Relaxed structures: P4/nmm ZrSiSe(001) on P63/mmc Ru(0001)

7 cells of ZrSiSe(001) on 15 of Ru(0001), with [120] along [1-210]; the film is strained by +3.9% and −0.1% in the plane and −2.1% along its normal. The learned potential PET-MAD placed the film on the substrate, for up to three pairs of terminations. DFT then relaxed up to 6 Å on each side of the interface, with the rest of the substrate held and the rest of the film rigid, and the same atoms of each slab alone.

The interface (90 Ru, 28 Se, 28 Si and 28 Zr atoms), relaxed in r2SCAN+rVV10:
174
Lattice="-4.0487 -7.0126 0 9.4471 -7.0126 0 0 0 40.96" pbc="T T F"
Ru 5.399 -12.468 6.777
Ru 1.35 -10.131 6.777
Ru 4.05 -10.131 6.777
Ru 6.749 -10.131 6.777
Ru -2.698 -7.793 6.777
Ru 0.001 -7.793 6.777
Ru 2.7 -7.793 6.777
Ru 5.399 -7.793 6.777
Ru 8.098 -7.793 6.777
Ru -1.349 -5.456 6.777
Ru 1.35 -5.455 6.777
Ru 4.05 -5.456 6.777
Ru 6.749 -5.455 6.777
Ru 0.001 -3.118 6.777
Ru 2.7 -3.118 6.777
Ru 2.699 -10.908 8.829
Ru 5.399 -10.908 8.829
Ru -1.349 -8.571 8.829
Ru 1.35 -8.571 8.829
Ru 4.049 -8.571 8.829
Ru 6.748 -8.571 8.829
Ru -2.699 -6.233 8.829
Ru 0 -6.233 8.829
Ru 2.699 -6.233 8.829
Ru 5.399 -6.233 8.829
Ru 8.098 -6.233 8.829
Ru -1.349 -3.896 8.829
Ru 1.35 -3.896 8.829
Ru 4.049 -3.896 8.829
Ru 0 -1.558 8.829
Ru 5.398 -12.468 10.98
Ru 1.349 -10.13 10.98
Ru 4.048 -10.13 10.98
Ru 6.747 -10.13 10.98
Ru -2.7 -7.793 10.98
Ru -0.001 -7.793 10.98
Ru 2.699 -7.793 10.98
Ru 5.398 -7.793 10.98
Ru 8.097 -7.793 10.98
Ru -1.35 -5.456 10.98
Ru 1.349 -5.455 10.98
Ru 4.048 -5.455 10.98
Ru 6.747 -5.455 10.98
Ru -0.001 -3.118 10.98
Ru 2.699 -3.118 10.98
Ru 2.686 -10.899 13.135
Ru 5.38 -10.903 13.137
Ru -1.371 -8.565 13.118
Ru 1.338 -8.563 13.135
Ru 4.03 -8.568 13.129
Ru 6.728 -8.568 13.138
Ru -2.717 -6.229 13.129
Ru -0.016 -6.226 13.134
Ru 2.687 -6.229 13.124
Ru 5.386 -6.224 13.143
Ru 8.083 -6.229 13.133
Ru -1.373 -3.892 13.132
Ru 1.334 -3.888 13.121
Ru 4.032 -3.887 13.13
Ru -0.019 -1.552 13.123
Ru -2.7 -7.799 15.226
Ru -0.021 -7.799 15.236
Ru 8.077 -7.792 15.247
Ru 1.363 -5.459 15.242
Ru -0.024 -3.131 15.235
Ru 2.687 -3.101 15.239
Ru 5.401 -12.471 15.272
Ru 1.34 -10.135 15.259
Ru 4.038 -10.127 15.278
Ru 6.728 -10.138 15.271
Ru 2.702 -7.778 15.252
Ru 5.39 -7.798 15.26
Ru -1.37 -5.453 15.256
Ru 4.046 -5.439 15.26
Ru 6.75 -5.443 15.275
Ru 2.667 -10.921 17.338
Ru 5.4 -10.907 17.345
Ru -1.347 -8.558 17.291
Ru 1.336 -8.576 17.278
Ru 4.049 -8.564 17.317
Ru 6.753 -8.551 17.321
Ru -2.692 -6.237 17.315
Ru -0.013 -6.233 17.268
Ru 2.671 -6.242 17.289
Ru 5.376 -6.228 17.302
Ru 8.069 -6.241 17.308
Ru -1.345 -3.892 17.325
Ru 1.338 -3.891 17.271
Ru 4.032 -3.884 17.319
Ru 0.006 -1.548 17.255
Se 6.818 -10.004 19.437
Se 3.66 -12.045 19.493
Se 4.557 -7.08 19.491
Se 2.53 -4.047 19.481
Se 1.559 -9.039 19.641
Se -0.572 -6.024 19.616
Se 0.448 -0.995 19.582
Zr 4.172 -9.558 20.518
Zr 7.247 -7.526 20.513
Zr -3.167 -5.499 20.512
Zr 5.117 -4.551 20.502
Zr -0.061 -3.51 20.53
Zr -1.026 -8.543 20.552
Zr 2.012 -6.533 20.551
Si 5.228 -11.035 22.648
Si 2.618 -10.547 22.636
Si 5.707 -8.536 22.632
Si 8.792 -6.526 22.635
Si 6.182 -6.036 22.642
Si 3.585 -5.532 22.641
Si -1.621 -4.518 22.638
Si -1.138 -2.017 22.645
Si 3.109 -8.038 22.656
Si 0.495 -7.533 22.666
Si -2.106 -7.026 22.658
Si 0.982 -5.021 22.658
Si 4.068 -3.038 22.657
Si 1.469 -2.524 22.651
Zr 3.681 -12.041 24.79
Zr 6.766 -10.037 24.79
Zr 1.56 -9.035 24.79
Zr 4.645 -7.032 24.79
Zr -0.56 -6.03 24.79
Zr 2.525 -4.026 24.79
Zr 0.404 -1.021 24.79
Se 4.163 -9.537 25.785
Se -1.043 -8.535 25.785
Se 7.248 -7.533 25.785
Se 2.042 -6.531 25.785
Se -3.163 -5.529 25.785
Se 5.127 -4.527 25.785
Se -0.079 -3.526 25.785
Se 3.68 -12.041 27.868
Se 6.765 -10.038 27.868
Se 1.559 -9.036 27.868
Se 4.644 -7.032 27.868
Se -0.562 -6.031 27.868
Se 2.523 -4.027 27.868
Se 0.402 -1.021 27.868
Zr 4.163 -9.537 28.863
Zr -1.043 -8.535 28.863
Zr 7.247 -7.534 28.863
Zr 2.042 -6.532 28.863
Zr -3.164 -5.53 28.863
Zr 5.127 -4.528 28.863
Zr -0.079 -3.526 28.863
Si 5.224 -11.041 31.003
Si 2.617 -10.538 31.002
Si 5.702 -8.535 31.002
Si 3.103 -8.036 31.003
Si 0.497 -7.533 31.002
Si -2.103 -7.034 31.003
Si 8.787 -6.531 31.002
Si 6.188 -6.032 31.003
Si 3.581 -5.529 31.002
Si 0.982 -5.03 31.003
Si -1.624 -4.528 31.002
Si 4.067 -3.027 31.003
Si 1.461 -2.524 31.002
Si -1.139 -2.025 31.003
Zr 3.681 -12.04 33.136
Zr 6.766 -10.037 33.136
Zr 1.56 -9.035 33.136
Zr 4.645 -7.031 33.136
Zr -0.56 -6.03 33.136
Zr 2.524 -4.026 33.136
Zr 0.404 -1.021 33.136
Se 4.162 -9.536 34.23
Se -1.043 -8.534 34.23
Se 7.247 -7.532 34.23
Se 2.042 -6.53 34.23
Se -3.164 -5.529 34.23
Se 5.126 -4.527 34.23
Se -0.079 -3.525 34.23

The strained slab of P4/nmm ZrSiSe(001) alone (28 Se, 28 Si and 28 Zr atoms), relaxed in r2SCAN+rVV10:
84
Lattice="-4.0487 -7.0126 0 9.4471 -7.0126 0 0 0 28" pbc="T T F"
Se 3.696 -12.034 6.593
Se 6.78 -10.03 6.593
Se 1.575 -9.029 6.593
Se 4.66 -7.025 6.593
Se -0.546 -6.023 6.594
Se 2.539 -4.019 6.594
Se 0.418 -1.014 6.594
Zr 4.178 -9.53 7.695
Zr -1.028 -8.528 7.695
Zr 7.263 -7.526 7.695
Zr 2.057 -6.524 7.695
Zr -3.148 -5.522 7.695
Zr 5.142 -4.521 7.695
Zr -0.064 -3.519 7.695
Si 4.757 -13.538 9.819
Si 5.239 -11.033 9.824
Si 2.636 -10.532 9.819
Si 0.033 -10.031 9.825
Si 5.721 -8.528 9.819
Si 3.118 -8.027 9.824
Si 0.516 -7.526 9.819
Si -2.088 -7.025 9.825
Si 6.203 -6.024 9.824
Si 3.6 -5.524 9.819
Si 0.997 -5.022 9.824
Si -1.605 -4.521 9.819
Si 1.479 -2.518 9.82
Si -1.124 -2.016 9.824
Zr 3.697 -12.035 11.967
Zr 6.782 -10.032 11.967
Zr 1.576 -9.03 11.967
Zr 4.661 -7.026 11.967
Zr -0.545 -6.024 11.967
Zr 2.54 -4.021 11.967
Zr 0.419 -1.015 11.967
Se 4.179 -9.531 12.963
Se -1.027 -8.529 12.963
Se 7.263 -7.527 12.963
Se 2.058 -6.526 12.963
Se -3.148 -5.524 12.963
Se 5.143 -4.522 12.963
Se -0.063 -3.52 12.963
Se 3.696 -12.036 15.045
Se 6.78 -10.032 15.045
Se 1.575 -9.03 15.045
Se 4.66 -7.027 15.045
Se -0.546 -6.025 15.045
Se 2.539 -4.021 15.045
Se 0.418 -1.016 15.045
Zr 4.178 -9.532 16.04
Zr -1.027 -8.53 16.04
Zr 7.263 -7.528 16.04
Zr 2.058 -6.526 16.04
Zr -3.148 -5.525 16.04
Zr 5.142 -4.523 16.04
Zr -0.063 -3.521 16.04
Si 4.754 -13.538 18.18
Si 5.239 -11.036 18.18
Si 2.633 -10.533 18.18
Si 0.034 -10.034 18.18
Si 5.718 -8.529 18.18
Si 3.119 -8.03 18.18
Si 0.512 -7.528 18.18
Si -2.087 -7.028 18.18
Si 6.203 -6.027 18.18
Si 3.597 -5.524 18.18
Si 0.998 -5.025 18.18
Si -1.608 -4.522 18.18
Si 1.476 -2.518 18.18
Si -1.123 -2.019 18.18
Zr 3.697 -12.035 20.313
Zr 6.782 -10.031 20.313
Zr 1.576 -9.03 20.313
Zr 4.661 -7.026 20.313
Zr -0.545 -6.024 20.313
Zr 2.54 -4.021 20.313
Zr 0.419 -1.015 20.313
Se 4.178 -9.53 21.407
Se -1.027 -8.528 21.407
Se 7.263 -7.527 21.407
Se 2.057 -6.525 21.407
Se -3.148 -5.523 21.407
Se 5.142 -4.521 21.407
Se -0.063 -3.519 21.407
